Relaxed structures from a DFT study of a Si dangling bond (backed by two Si and one O) near the interface of ZrO2/SiO2 on Si(001)

They can include metastable forms and reference structures, such as a clean host or a free molecule. Learned potentials proposed many of the starting structures, and made any amorphous part.

A periodic cell (H3O130Si122Zr33, charge +1), relaxed in r2SCAN:
288
Lattice="10.8885 0 0 0 10.8885 0 1.0815 -0.3679 38.1182" pbc="T T T"
O 2.848 2.742 0.177
O 8.308 8.126 0.238
Si 4.03 3.865 0.298
Si 9.453 9.279 0.289
Si 1.584 1.744 0.429
Si 1.994 7.051 0.394
Si 4.092 9.394 0.436
Si 7.192 6.979 0.515
Si 7.507 1.809 0.58
Si 9.177 3.59 0.624
Si 2.816 0.062 1.631
Si 0.234 8.154 1.564
Si 8.475 0.032 1.736
Si 5.669 2.789 1.668
Si 3.024 5.47 1.74
Si 8.3 5.392 1.82
Si 5.623 8.204 1.764
Si 0.093 2.773 1.874
Si 4.263 1.387 2.993
Si 9.776 6.804 3.021
Si 1.52 9.54 3.019
Si 1.553 4.169 3.091
Si 7.023 9.584 3.067
Si 9.773 1.306 3.216
Si 6.915 4.11 3.179
Si 4.331 6.814 3.15
Si 5.617 0.037 4.407
Si 2.919 2.748 4.396
Si 2.901 8.2 4.409
Si 8.393 8.176 4.39
Si 0.245 -0.044 4.514
Si 8.336 2.714 4.464
Si 0.205 5.5 4.467
Si 5.633 5.475 4.555
Si 1.594 1.382 5.809
Si 6.968 1.372 5.811
Si 4.239 4.09 5.827
Si 9.719 4.1 5.798
Si 7.046 6.845 5.826
Si 1.56 6.86 5.814
Si 9.723 9.508 5.82
Si 4.272 9.552 5.788
Si 8.349 0.003 7.142
Si 2.936 0.029 7.184
Si 5.622 2.74 7.169
Si 11.086 2.735 7.154
Si 2.9 5.48 7.165
Si 8.378 5.456 7.187
Si 5.649 8.198 7.161
Si 11.081 8.174 7.195
Si 9.701 1.371 8.505
Si 1.54 4.124 8.515
Si 6.985 4.092 8.531
Si 4.287 6.819 8.524
Si 1.556 9.549 8.536
Si 7.011 9.552 8.532
Si 4.295 1.389 8.553
Si 9.729 6.812 8.561
Si 5.675 0.031 9.894
Si 11.038 0.001 9.874
Si 8.329 2.71 9.887
Si 2.929 2.797 9.863
Si 11.079 5.449 9.915
Si 5.639 5.453 9.904
Si 2.939 8.191 9.885
Si 8.354 8.176 9.903
Si 1.55 1.403 11.129
Si 9.67 4.087 11.236
Si 1.57 6.826 11.242
Si 4.342 9.542 11.229
Si 7.004 1.36 11.319
Si 4.287 4.112 11.3
Si 6.985 6.826 11.273
Si 9.686 9.536 11.291
Si 2.952 0.086 12.436
Si 11.021 2.662 12.507
Si 8.313 5.428 12.64
Si 2.961 5.55 12.64
Si 11.116 8.195 12.603
Si 8.302 -0.056 12.718
Si 5.636 2.729 12.678
Si 5.667 8.193 12.673
Si 1.583 4.043 13.784
Si 1.656 9.624 13.793
Si 4.261 1.304 13.965
Si 9.747 1.287 13.97
Si 9.683 6.913 13.978
Si 6.936 4.107 14.082
Si 4.244 6.94 14.092
Si 6.971 9.497 14.206
Si 10.712 5.056 14.835
Si 2.632 2.483 15.148
Si 0.532 0.18 15.22
Si 8.591 2.862 15.211
Si 3.26 8.781 15.27
Si 5.071 10.412 15.3
Si 5.81 5.777 15.377
Si 8.184 7.88 15.543
O 9.732 4.034 15.605
O 1.526 1.403 15.663
O 7.048 6.752 15.817
O 3.097 3.298 16.462
O 8.123 2.129 16.581
O 11.182 10.241 16.611
H 5.347 -0.035 16.697
O 2.467 8.639 16.723
O 5.054 5.458 16.777
O 8.895 8.13 16.995
Si 1.28 9.37 17.59
O 6.464 3.605 17.861
O 10.097 5.939 17.885
Si 2.588 3.39 18.006
O 1.066 4.007 18.03
Si 7.83 2.755 18.058
Si 5.294 4.681 18.174
Si 9.792 7.508 18.221
O 11.219 8.261 18.273
O 9.215 3.529 18.447
O 2.648 1.917 18.628
Si 10.505 4.53 18.626
O 3.812 4.227 18.686
O 1.986 10.277 18.715
O 7.408 1.605 19.077
O 5.939 5.593 19.337
Si 2.064 0.76 19.585
O 9.008 7.686 19.644
O 11.448 1.248 19.952
O 6.624 10.138 20.024
O 10.714 4.795 20.189
Si 7.513 0.591 20.326
O 9.107 0.278 20.453
O 2.949 0.568 20.911
Si 6.392 5.222 20.857
Si 10.366 1.032 21.113
O 7.847 4.576 21.09
Si 9.216 8.011 21.238
Zr 5.97 8.85 21.376
O 5.314 4.168 21.489
O 10.42 8.963 21.527
O 6.373 6.69 21.556
O 7.086 1.229 21.734
O 3.278 5.758 21.729
O 10.023 2.435 21.911
Zr 9.745 4.49 21.854
O 4.122 8.244 21.926
O 7.881 8.621 22.044
O 9.35 6.623 22.117
O 2.89 3.142 22.205
O 1.537 7.654 22.232
Si 3.923 4.368 22.258
O 10.981 0.276 22.409
Si 3.018 7.178 22.447
O 5.322 10.341 22.651
Zr 3.191 1.028 22.84
O 11.319 4.82 23.183
Zr 0.673 9.216 23.171
Zr 7.597 6.662 23.389
O 2.557 9.956 23.356
Zr 6.592 0.871 23.64
O 4.912 1.989 23.697
O 1.612 1.804 23.793
O 3.874 4.6 23.911
O 6.482 5.04 23.912
O 8.875 4.88 23.977
Zr 10.432 1.536 24.055
O 8.42 2.011 24.086
O 3.348 7.208 24.115
O 5.89 7.651 24.097
Zr 1.868 3.827 24.218
Zr 4.422 9.215 24.228
Zr 10.434 6.023 24.817
O 11.465 7.837 24.758
O 10.647 10.607 24.841
O 8.735 7.47 24.857
O 6.244 10.153 24.973
Zr 7.533 3.639 25.132
Zr 5.039 5.956 25.08
O 3.725 0.32 25.16
O 10.999 3.103 25.326
O 1.393 5.473 25.546
O 6.604 1.687 25.657
Zr 4.555 2.222 25.853
O 2.72 3.028 25.978
O 5.605 4.032 26.035
Zr 2.138 7.311 26.127
O 3.728 8.753 26.136
O 6.71 6.283 26.43
O 3.764 6.026 26.628
O 8.598 9.775 26.619
O 9.79 6.004 26.697
Zr 6.797 -0.227 26.875
Zr 8.303 7.601 26.88
Zr 10.516 10.416 26.914
O 1.48 0.794 26.994
O 8.012 3.757 27.038
O 1.293 9.13 26.999
Zr 3.037 10.466 27.026
O 9.933 1.474 27.135
Zr 0.942 2.745 27.239
O 4.729 0.868 27.467
O 6.488 8.824 27.697
Zr 6.508 4.913 28.015
O 9.988 7.969 28.124
O 1.869 6.85 28.183
O 7.288 1.126 28.329
O 10.407 3.938 28.328
O 2.267 3.75 28.445
Zr 8.909 2.489 28.553
O 4.918 3.64 28.558
Zr 3.359 5.467 28.634
O 8.034 6.197 28.674
Zr 9.973 5.887 28.887
O 5.214 6.381 28.992
O 2.821 9.661 29.002
O 10.622 10.35 29.028
Zr 0.852 8.532 29.131
Zr 5.616 1.865 29.367
O 0.87 1.889 29.524
O 7.307 3.469 29.561
Zr 5.784 8.324 29.552
O 5.416 10.497 29.832
O 3.719 1.504 30.034
O 11.049 6.986 30.28
Zr 2.334 2.963 30.368
O 9.241 1.864 30.464
O 2.863 5.114 30.525
O 7.398 8.211 30.562
Zr 3.592 10.354 30.687
Zr 10.887 0.495 30.771
O 9.557 4.662 30.919
O 4.434 8.479 31.088
O 0.981 9.393 31.051
O 5.849 2.502 31.426
Zr 7.924 3.256 31.583
O 1.95 0.902 31.792
O 1.053 3.694 31.868
Si 7.705 8.423 32.134
O 3.522 3.4 32.238
Si 10.579 4.524 32.153
O 7.071 4.958 32.26
Zr 11.17 7.917 32.337
O 9.172 7.881 32.414
O 9.871 0.071 32.476
O 2.419 7.232 32.453
O 7.438 9.97 32.506
Si 4.837 2.61 32.7
Zr 2.526 5.197 32.655
O 7.817 1.721 32.837
O 11.226 5.848 32.801
O 3.187 9.86 32.896
O 6.511 7.603 32.963
Si 8.398 0.249 33.121
O 4.259 1.136 33.092
Si 2.743 0.504 33.178
O 4.735 5.951 33.175
Zr 4.077 7.986 33.181
O 9.764 3.624 33.273
Si 6.381 5.952 33.296
O 5.442 3.325 34.04
O 11.2 8.739 34.152
O 1.918 0.803 34.502
O 2.407 5.216 34.624
O 8.254 0.071 34.746
O 7.193 5.838 34.708
Si 9.982 3.457 34.926
O 3.4 7.624 35.037
O 11.504 2.902 35.281
O 8.79 2.522 35.457
O 3.483 2.555 35.534
O 9.64 4.925 35.502
O 9.248 7.481 35.455
Si 1.951 1.972 35.634
Si 5.111 2.808 35.565
Si 10.743 8.153 35.575
O 6.197 1.583 35.724
Si 8.484 6.068 35.675
Si 2.42 6.462 35.652
Si 7.81 1.255 35.752
O 11.808 6.997 35.959
O 5.433 3.813 36.818
O 10.791 9.239 36.818
O 1.859 1.278 37.102
O 2.853 5.884 37.114
O 7.855 6.004 37.178
O 8.154 0.792 37.256
H 5.825 9.599 37.346
H 10.755 3.653 37.42
O 4.091 7.89 38.086

A periodic cell (H3O130Si122Zr33, charge +1), relaxed in HSE06:
288
Lattice="10.8885 0 0 0 10.8885 0 1.0815 -0.3679 38.1182" pbc="T T T"
O 2.85 2.721 0.195
Si 4.028 3.843 0.304
O 8.313 8.113 0.256
Si 9.457 9.263 0.29
Si 1.588 1.723 0.433
Si 1.998 7.047 0.386
Si 7.194 6.969 0.519
Si 4.096 9.389 0.454
Si 7.504 1.795 0.588
Si 9.169 3.571 0.644
Si 2.816 0.05 1.646
Si 0.237 8.139 1.565
Si 8.474 0.014 1.735
Si 5.666 2.773 1.677
Si 3.019 5.457 1.732
Si 8.295 5.381 1.828
Si 5.625 8.189 1.771
Si 0.094 2.753 1.876
Si 4.262 1.376 3.003
Si 9.777 6.791 3.021
Si 1.518 9.525 3.023
Si 1.552 4.155 3.088
Si 4.329 6.795 3.149
Si 7.025 9.57 3.071
Si 9.771 1.288 3.215
Si 6.912 4.097 3.184
Si 5.619 0.023 4.408
Si 2.917 2.737 4.398
Si 2.901 8.184 4.407
Si 8.394 8.162 4.391
Si 8.336 2.7 4.46
Si 0.205 5.485 4.464
Si 0.242 10.829 4.516
Si 5.629 5.46 4.558
Si 1.592 1.369 5.807
Si 6.968 1.359 5.808
Si 4.237 4.077 5.829
Si 9.719 4.085 5.793
Si 1.558 6.844 5.809
Si 7.045 6.831 5.824
Si 4.272 9.538 5.785
Si 9.721 9.493 5.822
Si 8.348 -0.009 7.14
Si 11.085 2.723 7.15
Si 2.936 0.016 7.178
Si 5.622 2.725 7.165
Si 8.378 5.441 7.181
Si 2.898 5.469 7.162
Si 5.649 8.186 7.157
Si 11.082 8.159 7.191
Si 4.294 1.375 8.549
Si 9.7 1.359 8.501
Si 1.539 4.111 8.51
Si 6.986 4.079 8.525
Si 4.286 6.808 8.519
Si 1.557 9.535 8.528
Si 7.01 9.54 8.528
Si 9.729 6.798 8.555
Si 5.675 0.018 9.889
Si 11.039 -0.012 9.862
Si 8.329 2.699 9.881
Si 2.929 2.786 9.856
Si 5.639 5.442 9.893
Si 11.08 5.437 9.909
Si 2.941 8.182 9.879
Si 8.354 8.164 9.895
Si 1.548 1.389 11.116
Si 9.67 4.077 11.228
Si 1.57 6.818 11.232
Si 4.343 9.531 11.227
Si 7.002 1.35 11.312
Si 4.288 4.104 11.29
Si 6.982 6.815 11.26
Si 9.687 9.527 11.279
Si 2.952 0.08 12.428
Si 11.021 2.648 12.492
Si 8.311 5.424 12.625
Si 2.966 5.546 12.628
Si 11.117 8.188 12.589
Si 8.303 -0.066 12.707
Si 5.635 2.722 12.668
Si 5.668 8.179 12.666
Si 1.591 4.029 13.754
Si 1.658 9.614 13.783
Si 4.259 1.3 13.956
Si 9.745 1.278 13.959
Si 9.677 6.913 13.96
Si 6.938 4.103 14.067
Si 4.246 6.931 14.092
Si 6.976 9.482 14.192
Si 10.7 5.036 14.773
Si 2.627 2.482 15.14
Si 0.534 0.174 15.205
Si 8.59 2.857 15.198
Si 3.265 8.781 15.259
Si 5.077 10.404 15.276
Si 5.819 5.768 15.374
Si 8.19 7.873 15.544
O 1.519 1.403 15.632
O 9.734 4.03 15.569
O 7.055 6.746 15.8
O 3.064 3.301 16.459
O 8.125 2.138 16.573
O 11.196 10.248 16.602
H 5.357 -0.05 16.672
O 2.483 8.663 16.718
O 5.084 5.44 16.781
O 8.898 8.117 16.997
Si 1.292 9.383 17.584
O 6.46 3.578 17.884
O 10.103 5.948 17.918
Si 2.578 3.395 18.008
Si 7.837 2.746 18.057
O 1.064 4.023 18.056
Si 5.302 4.667 18.182
Si 9.803 7.518 18.23
O 11.229 8.271 18.256
O 9.212 3.538 18.435
O 2.628 1.925 18.633
Si 10.499 4.535 18.645
O 3.814 4.222 18.673
O 1.981 10.288 18.721
O 7.445 1.587 19.075
O 5.943 5.568 19.353
Si 2.053 0.77 19.594
O 9.038 7.715 19.659
O 11.434 1.244 19.964
O 6.626 10.139 20.045
O 10.681 4.771 20.213
Si 7.513 0.592 20.342
O 9.103 0.279 20.502
O 2.933 0.599 20.924
Si 6.38 5.218 20.881
Si 10.367 1.037 21.138
O 7.827 4.569 21.136
Si 9.213 8.007 21.262
Zr 5.973 8.847 21.384
O 5.288 4.182 21.514
O 6.363 6.689 21.569
O 10.397 8.96 21.605
O 7.066 1.24 21.738
O 3.261 5.779 21.757
O 10.025 2.437 21.939
Zr 9.726 4.49 21.881
O 4.133 8.254 21.935
O 9.331 6.611 22.126
O 7.868 8.6 22.053
O 2.869 3.169 22.241
O 1.549 7.695 22.247
Si 3.902 4.391 22.286
O 10.997 0.288 22.428
Si 3.022 7.206 22.464
O 5.37 10.311 22.673
Zr 3.153 1.051 22.853
O 11.286 4.814 23.214
Zr 0.685 9.237 23.197
Zr 7.583 6.665 23.403
O 2.574 9.976 23.363
Zr 6.581 0.883 23.64
O 4.886 1.968 23.69
O 1.595 1.831 23.8
O 3.858 4.621 23.934
O 6.473 5.055 23.933
O 8.858 4.896 24
Zr 10.428 1.558 24.062
O 8.412 2.022 24.099
O 3.352 7.237 24.129
O 5.886 7.652 24.123
Zr 1.854 3.846 24.248
Zr 4.429 9.231 24.242
Zr 10.422 6.045 24.823
O 11.459 7.854 24.764
O 8.723 7.467 24.867
O 10.642 10.641 24.852
O 6.228 10.182 24.998
Zr 7.512 3.65 25.139
Zr 5.035 5.963 25.097
O 3.708 0.335 25.179
O 11.006 3.095 25.35
O 1.38 5.502 25.541
O 6.581 1.711 25.637
Zr 4.541 2.22 25.838
O 2.713 3.036 25.984
O 5.591 4.041 26.044
Zr 2.136 7.331 26.132
O 3.707 8.781 26.139
O 6.701 6.295 26.445
O 3.752 6.049 26.628
O 8.602 9.785 26.631
O 9.787 6.022 26.699
Zr 6.807 -0.221 26.882
Zr 8.305 7.603 26.885
Zr 10.52 10.441 26.917
O 1.475 0.803 27
O 7.993 3.771 27.036
O 1.283 9.145 27.005
Zr 3.026 10.482 27.036
O 9.937 1.484 27.162
Zr 0.94 2.745 27.259
O 4.714 0.899 27.461
O 6.5 8.844 27.701
Zr 6.505 4.931 28.015
O 9.981 7.96 28.132
O 1.891 6.883 28.182
O 7.267 1.156 28.311
O 10.395 3.945 28.326
O 2.259 3.773 28.446
Zr 8.893 2.509 28.543
O 4.921 3.674 28.58
Zr 3.358 5.484 28.631
O 8.034 6.201 28.666
Zr 9.965 5.895 28.877
O 5.208 6.404 28.98
O 2.797 9.699 29.014
O 10.626 10.353 29.015
Zr 0.836 8.537 29.125
Zr 5.608 1.895 29.353
O 0.89 1.897 29.527
Zr 5.785 8.338 29.545
O 7.303 3.478 29.559
O 5.409 10.503 29.802
O 3.732 1.525 30.037
O 11.049 6.977 30.259
O 9.243 1.87 30.432
Zr 2.344 2.978 30.358
O 2.873 5.118 30.513
O 7.388 8.232 30.554
Zr 10.887 0.5 30.75
Zr 3.613 10.373 30.673
O 9.557 4.647 30.935
O 0.928 9.383 31.04
O 4.442 8.501 31.07
O 5.855 2.507 31.419
Zr 7.925 3.262 31.569
O 1.95 0.886 31.774
O 1.073 3.704 31.852
Si 7.716 8.435 32.121
O 3.53 3.417 32.22
Si 10.594 4.514 32.154
O 7.084 4.948 32.275
Zr 11.167 7.907 32.323
O 2.43 7.234 32.435
O 9.181 7.888 32.382
O 9.882 0.101 32.453
O 7.462 9.979 32.501
Zr 2.532 5.205 32.636
Si 4.835 2.616 32.687
O 7.836 1.734 32.814
O 11.244 5.847 32.778
O 3.204 9.865 32.872
O 6.531 7.609 32.95
Si 8.416 0.266 33.106
O 4.25 1.144 33.066
Si 2.742 0.501 33.16
O 4.754 5.972 33.158
Zr 4.078 7.986 33.155
O 9.806 3.619 33.289
Si 6.398 5.963 33.291
O 5.429 3.315 34.038
O 11.189 8.722 34.135
O 1.925 0.802 34.487
O 2.431 5.236 34.597
O 8.272 0.086 34.73
O 7.203 5.852 34.707
Si 10.005 3.451 34.938
O 3.42 7.639 35.01
O 11.523 2.893 35.306
O 3.494 2.529 35.542
O 8.815 2.514 35.46
O 9.641 4.914 35.512
O 9.265 7.466 35.459
Si 1.964 1.95 35.638
Si 5.117 2.791 35.563
Si 2.447 6.477 35.629
Si 10.755 8.143 35.567
Si 7.828 1.256 35.748
O 6.217 1.581 35.709
Si 8.491 6.062 35.68
O 11.835 7.003 35.94
O 5.434 3.783 36.825
O 10.796 9.217 36.819
O 1.878 1.246 37.101
O 2.877 5.903 37.093
O 7.861 6.003 37.179
O 8.157 0.797 37.255
H 10.735 3.631 37.437
H 5.829 9.597 37.367
O 4.092 7.893 38.105

A periodic cell (H3O130Si122Zr33, net moment 1 μB), relaxed in HSE06:
288
Lattice="10.8885 0 0 0 10.8885 0 1.0815 -0.3679 38.1182" pbc="T T T"
O 2.854 2.715 0.179
O 8.317 8.106 0.239
Si 4.032 3.837 0.307
Si 9.461 9.257 0.293
Si 1.594 1.717 0.437
Si 2.002 7.043 0.392
Si 7.197 6.966 0.521
Si 4.098 9.382 0.456
Si 7.506 1.788 0.595
Si 9.172 3.564 0.647
Si 2.821 0.044 1.649
Si 0.24 8.135 1.569
Si 8.477 0.007 1.739
Si 5.668 2.768 1.681
Si 3.023 5.45 1.735
Si 8.299 5.377 1.827
Si 5.628 8.184 1.772
Si 0.1 2.747 1.876
Si 4.266 1.37 3.007
Si 9.779 6.785 3.023
Si 1.522 9.521 3.028
Si 1.556 4.148 3.091
Si 7.029 9.563 3.075
Si 9.777 1.282 3.217
Si 6.917 4.094 3.186
Si 4.334 6.79 3.151
Si 5.623 0.018 4.411
Si 2.922 2.732 4.403
Si 2.906 8.178 4.41
Si 8.398 8.157 4.396
Si 8.343 2.696 4.462
Si 0.208 5.478 4.463
Si 0.248 10.826 4.521
Si 5.635 5.456 4.561
Si 1.598 1.364 5.813
Si 6.974 1.355 5.809
Si 4.242 4.072 5.832
Si 9.725 4.081 5.799
Si 1.56 6.836 5.807
Si 7.05 6.827 5.83
Si 4.278 9.533 5.789
Si 9.727 9.489 5.825
Si 8.354 -0.011 7.141
Si 2.943 0.009 7.184
Si 0.204 2.719 7.157
Si 5.63 2.721 7.167
Si 8.384 5.439 7.189
Si 2.9 5.464 7.161
Si 5.654 8.182 7.163
Si 11.086 8.15 7.191
Si 9.707 1.355 8.505
Si 1.549 4.108 8.518
Si 6.991 4.075 8.528
Si 4.284 6.802 8.517
Si 1.562 9.523 8.527
Si 7.019 9.537 8.531
Si 4.304 1.372 8.552
Si 9.736 6.797 8.564
Si 5.685 0.017 9.894
Si 11.046 -0.027 9.859
Si 8.344 2.703 9.885
Si 2.94 2.777 9.863
Si 5.635 5.438 9.889
Si 11.089 5.435 9.916
Si 2.942 8.173 9.884
Si 8.357 8.165 9.904
Si 1.547 1.378 11.108
Si 9.679 4.081 11.236
Si 1.577 6.815 11.248
Si 4.346 9.528 11.225
Si 7.017 1.352 11.313
Si 4.297 4.1 11.3
Si 6.977 6.806 11.252
Si 9.697 9.524 11.292
Si 2.958 0.079 12.423
Si 11.055 2.658 12.482
Si 2.955 5.516 12.642
Si 8.329 5.456 12.613
Si 11.103 8.167 12.609
Si 8.32 -0.052 12.716
Si 5.659 2.724 12.675
Si 5.673 8.175 12.66
Si 1.526 4.052 13.77
Si 1.662 9.604 13.772
Si 4.268 1.304 13.95
Si 9.769 1.308 13.954
Si 9.723 6.82 13.97
Si 6.986 4.113 14.052
Si 4.25 6.917 14.083
Si 6.996 9.473 14.18
Si 2.625 2.512 15.1
Si 10.894 5.168 15.113
Si 0.553 0.184 15.188
Si 8.678 2.932 15.208
Si 3.277 8.776 15.243
Si 5.09 10.397 15.254
Si 5.847 5.765 15.351
Si 8.236 7.849 15.5
O 1.555 1.395 15.623
O 9.786 4.062 15.661
O 7.061 6.761 15.791
O 3.067 3.303 16.448
O 8.147 2.176 16.557
O 11.208 10.257 16.593
H 5.365 -0.059 16.654
O 2.5 8.67 16.715
O 5.124 5.414 16.769
O 8.907 8.101 16.988
Si 1.296 9.379 17.563
O 6.478 3.56 17.945
Si 7.863 2.732 18.049
Si 2.591 3.391 17.989
O 10.078 5.939 17.995
O 1.076 4.01 18.094
Si 5.316 4.657 18.172
Si 9.803 7.522 18.223
O 11.234 8.27 18.251
O 9.229 3.508 18.496
O 2.646 1.92 18.627
O 3.827 4.214 18.667
Si 10.51 4.517 18.664
O 1.975 10.277 18.724
O 7.484 1.541 19.046
O 5.935 5.574 19.356
Si 2.056 0.767 19.571
O 9.042 7.747 19.666
O 11.441 1.25 19.96
O 6.643 10.124 20.049
O 10.705 4.747 20.242
Si 7.529 0.581 20.331
O 9.114 0.262 20.537
O 2.932 0.597 20.914
Si 6.374 5.21 20.873
Si 10.386 1.032 21.137
O 7.822 4.568 21.151
Si 9.21 8.004 21.265
Zr 5.979 8.83 21.367
O 5.286 4.174 21.516
O 6.353 6.676 21.578
O 10.381 8.96 21.65
O 7.063 1.241 21.721
O 3.261 5.777 21.763
Zr 9.725 4.481 21.874
O 10.032 2.423 21.955
O 4.139 8.251 21.971
O 9.33 6.603 22.127
O 7.859 8.584 22.063
O 2.858 3.169 22.24
Si 3.9 4.385 22.283
O 1.551 7.694 22.255
O 11.041 0.291 22.424
Si 3.021 7.199 22.475
O 5.388 10.294 22.664
Zr 3.14 1.047 22.831
O 11.283 4.81 23.226
Zr 0.691 9.237 23.207
Zr 7.581 6.649 23.399
O 2.585 9.975 23.368
Zr 6.581 0.878 23.618
O 4.879 1.951 23.677
O 1.603 1.831 23.814
O 3.86 4.608 23.935
O 6.471 5.039 23.94
O 8.856 4.891 24.014
Zr 10.433 1.558 24.052
O 8.414 2.015 24.098
O 3.348 7.222 24.14
O 5.887 7.633 24.14
Zr 1.854 3.843 24.25
Zr 4.438 9.22 24.232
Zr 10.423 6.041 24.822
O 11.46 7.85 24.775
O 10.641 10.638 24.849
O 8.721 7.459 24.868
O 6.232 10.176 24.989
Zr 7.514 3.64 25.141
Zr 5.036 5.95 25.102
O 3.714 0.327 25.192
O 11.005 3.086 25.354
O 1.378 5.497 25.549
O 6.578 1.704 25.627
Zr 4.538 2.208 25.825
O 2.714 3.033 25.99
O 5.592 4.03 26.055
Zr 2.14 7.325 26.134
O 3.71 8.774 26.137
O 6.701 6.288 26.453
O 3.753 6.04 26.634
O 8.606 9.779 26.63
O 9.785 6.018 26.701
Zr 6.812 -0.222 26.869
Zr 8.306 7.596 26.882
Zr 10.525 10.435 26.915
O 1.478 0.796 27.002
O 7.993 3.764 27.04
O 1.287 9.141 27.008
Zr 3.033 10.476 27.035
O 9.939 1.476 27.167
Zr 0.943 2.739 27.259
O 4.717 0.903 27.464
O 6.497 8.848 27.699
Zr 6.506 4.925 28.02
O 9.984 7.956 28.132
O 1.895 6.88 28.186
O 7.268 1.152 28.306
O 10.396 3.939 28.327
O 2.257 3.771 28.45
Zr 8.896 2.503 28.543
O 4.92 3.68 28.598
Zr 3.363 5.48 28.636
O 8.036 6.194 28.672
Zr 9.968 5.889 28.876
O 5.21 6.405 28.984
O 2.803 9.693 29.018
O 10.629 10.348 29.015
Zr 0.839 8.531 29.126
Zr 5.609 1.889 29.352
O 0.892 1.892 29.53
Zr 5.786 8.34 29.543
O 7.305 3.47 29.561
O 5.412 10.505 29.809
O 3.731 1.521 30.036
O 11.05 6.971 30.259
O 9.244 1.862 30.432
Zr 2.346 2.974 30.358
O 2.873 5.115 30.517
O 7.39 8.233 30.551
Zr 10.889 0.494 30.75
Zr 3.615 10.371 30.677
O 9.559 4.639 30.936
O 0.929 9.377 31.041
O 4.446 8.499 31.072
O 5.856 2.5 31.419
Zr 7.927 3.255 31.57
O 1.952 0.878 31.774
O 1.074 3.696 31.854
Si 7.718 8.429 32.119
O 3.533 3.41 32.221
Si 10.595 4.507 32.156
O 7.085 4.943 32.271
Zr 11.17 7.901 32.326
O 2.431 7.227 32.435
O 9.183 7.881 32.376
O 9.884 0.096 32.454
O 7.465 9.972 32.503
Zr 2.533 5.198 32.64
Si 4.838 2.609 32.689
O 7.837 1.726 32.812
O 11.246 5.84 32.778
O 6.534 7.602 32.946
O 3.204 9.858 32.874
Si 8.418 0.26 33.109
O 4.252 1.136 33.061
Si 2.744 0.494 33.161
O 4.757 5.967 33.157
Zr 4.079 7.979 33.156
O 9.806 3.612 33.289
Si 6.401 5.956 33.291
O 5.433 3.308 34.038
O 11.188 8.719 34.133
O 1.926 0.796 34.487
O 2.437 5.232 34.598
O 8.275 0.081 34.732
O 7.208 5.846 34.703
Si 10.007 3.446 34.941
O 3.423 7.633 35.008
O 11.527 2.887 35.3
O 3.496 2.524 35.532
O 8.815 2.508 35.455
O 9.643 4.91 35.509
O 9.267 7.461 35.45
Si 1.967 1.944 35.641
Si 5.12 2.786 35.565
Si 2.45 6.472 35.633
Si 10.756 8.14 35.569
O 6.219 1.573 35.704
Si 8.494 6.058 35.682
Si 7.83 1.25 35.753
O 11.836 6.996 35.928
O 5.438 3.778 36.822
O 10.802 9.212 36.817
O 1.883 1.239 37.098
O 2.877 5.9 37.094
O 7.862 6 37.176
O 8.162 0.793 37.256
H 10.729 3.614 37.432
H 5.822 9.595 37.366
O 4.095 7.886 38.098
